Relaxed structures: ZnAlBO4

Hydrostatic pressure was applied to ZnAlBO4. The atoms and the lattice relaxed at each pressure.

ZnAlBO4 (I-4), at 4 GPa, relaxed in r2SCAN (our DFT code):
{"group": "I-4", "cell": {"a": 4.468, "c": 6.917}, "sites": [["Al", "2b", 0, 0, 0.5], ["B", "2d", 0, 0.5, 0.75], ["O", "8g", 0.1726, 0.2887, 0.6317], ["Zn", "2a", 0, 0, 0]]}

ZnAlBO4 (I-4), at 4 GPa, relaxed in PBEsol (our DFT code):
{"group": "I-4", "cell": {"a": 4.47, "c": 6.912}, "sites": [["Al", "2b", 0, 0, 0.5], ["B", "2d", 0, 0.5, 0.75], ["O", "8g", 0.1746, 0.2891, 0.6322], ["Zn", "2a", 0, 0, 0]]}

ZnAlBO4 (I-4), at 4 GPa, relaxed in vdW-DF3-opt1 (Quantum ESPRESSO):
{"group": "I-4", "cell": {"a": 4.477, "c": 6.927}, "sites": [["Al", "2b", 0, 0, 0.5], ["B", "2d", 0, 0.5, 0.75], ["O", "8g", 0.1748, 0.2885, 0.6327], ["Zn", "2a", 0, 0, 0]]}

ZnAlBO4 (I-4), at 4 GPa, relaxed in HSE06 (VASP):
{"group": "I-4", "cell": {"a": 4.48, "c": 6.932}, "sites": [["Al", "2b", 0, 0, 0.5], ["B", "2d", 0, 0.5, 0.75], ["O", "8g", 0.1703, 0.2889, 0.6316], ["Zn", "2a", 0, 0, 0]]}

ZnAlBO4 (I-4), at 4 GPa, relaxed in LDA (SIESTA):
{"group": "I-4", "cell": {"a": 4.438, "c": 6.816}, "sites": [["Al", "2b", 0, 0, 0.5], ["B", "2d", 0, 0.5, 0.75], ["O", "8g", 0.1768, 0.2869, 0.6337], ["Zn", "2a", 0, 0, 0]]}

ZnAlBO4 (I-4), at 8 GPa, relaxed in r2SCAN (our DFT code):
{"group": "I-4", "cell": {"a": 4.442, "c": 6.843}, "sites": [["Al", "2b", 0, 0, 0.5], ["B", "2d", 0, 0.5, 0.75], ["O", "8g", 0.1747, 0.2877, 0.6324], ["Zn", "2a", 0, 0, 0]]}

ZnAlBO4 (I-4), at 8 GPa, relaxed in PBEsol (our DFT code):
{"group": "I-4", "cell": {"a": 4.444, "c": 6.833}, "sites": [["Al", "2b", 0, 0, 0.5], ["B", "2d", 0, 0.5, 0.75], ["O", "8g", 0.1768, 0.288, 0.633], ["Zn", "2a", 0, 0, 0]]}

ZnAlBO4 (I-4), at 8 GPa, relaxed in vdW-DF3-opt1 (Quantum ESPRESSO):
{"group": "I-4", "cell": {"a": 4.451, "c": 6.849}, "sites": [["Al", "2b", 0, 0, 0.5], ["B", "2d", 0, 0.5, 0.75], ["O", "8g", 0.177, 0.2874, 0.6335], ["Zn", "2a", 0, 0, 0]]}

ZnAlBO4 (I-4), at 8 GPa, relaxed in HSE06 (VASP):
{"group": "I-4", "cell": {"a": 4.453, "c": 6.858}, "sites": [["Al", "2b", 0, 0, 0.5], ["B", "2d", 0, 0.5, 0.75], ["O", "8g", 0.1725, 0.2879, 0.6323], ["Zn", "2a", 0, 0, 0]]}

ZnAlBO4 (I-4), at 8 GPa, relaxed in LDA (SIESTA):
{"group": "I-4", "cell": {"a": 4.414, "c": 6.739}, "sites": [["Al", "2b", 0, 0, 0.5], ["B", "2d", 0, 0.5, 0.75], ["O", "8g", 0.1789, 0.2857, 0.6346], ["Zn", "2a", 0, 0, 0]]}

ZnAlBO4 (I-4), at 12 GPa, relaxed in r2SCAN (our DFT code):
{"group": "I-4", "cell": {"a": 4.419, "c": 6.772}, "sites": [["Al", "2b", 0, 0, 0.5], ["B", "2d", 0, 0.5, 0.75], ["O", "8g", 0.1766, 0.2867, 0.6331], ["Zn", "2a", 0, 0, 0]]}

ZnAlBO4 (I-4), at 12 GPa, relaxed in PBEsol (our DFT code):
{"group": "I-4", "cell": {"a": 4.421, "c": 6.755}, "sites": [["Al", "2b", 0, 0, 0.5], ["B", "2d", 0, 0.5, 0.75], ["O", "8g", 0.1788, 0.2869, 0.6338], ["Zn", "2a", 0, 0, 0]]}

ZnAlBO4 (I-4), at 12 GPa, relaxed in vdW-DF3-opt1 (Quantum ESPRESSO):
{"group": "I-4", "cell": {"a": 4.427, "c": 6.774}, "sites": [["Al", "2b", 0, 0, 0.5], ["B", "2d", 0, 0.5, 0.75], ["O", "8g", 0.1791, 0.2863, 0.6343], ["Zn", "2a", 0, 0, 0]]}

ZnAlBO4 (I-4), at 12 GPa, relaxed in HSE06 (VASP):
{"group": "I-4", "cell": {"a": 4.43, "c": 6.785}, "sites": [["Al", "2b", 0, 0, 0.5], ["B", "2d", 0, 0.5, 0.75], ["O", "8g", 0.1744, 0.287, 0.633], ["Zn", "2a", 0, 0, 0]]}

ZnAlBO4 (I-4), at 12 GPa, relaxed in LDA (SIESTA):
{"group": "I-4", "cell": {"a": 4.393, "c": 6.664}, "sites": [["Al", "2b", 0, 0, 0.5], ["B", "2d", 0, 0.5, 0.75], ["O", "8g", 0.1809, 0.2844, 0.6354], ["Zn", "2a", 0, 0, 0]]}
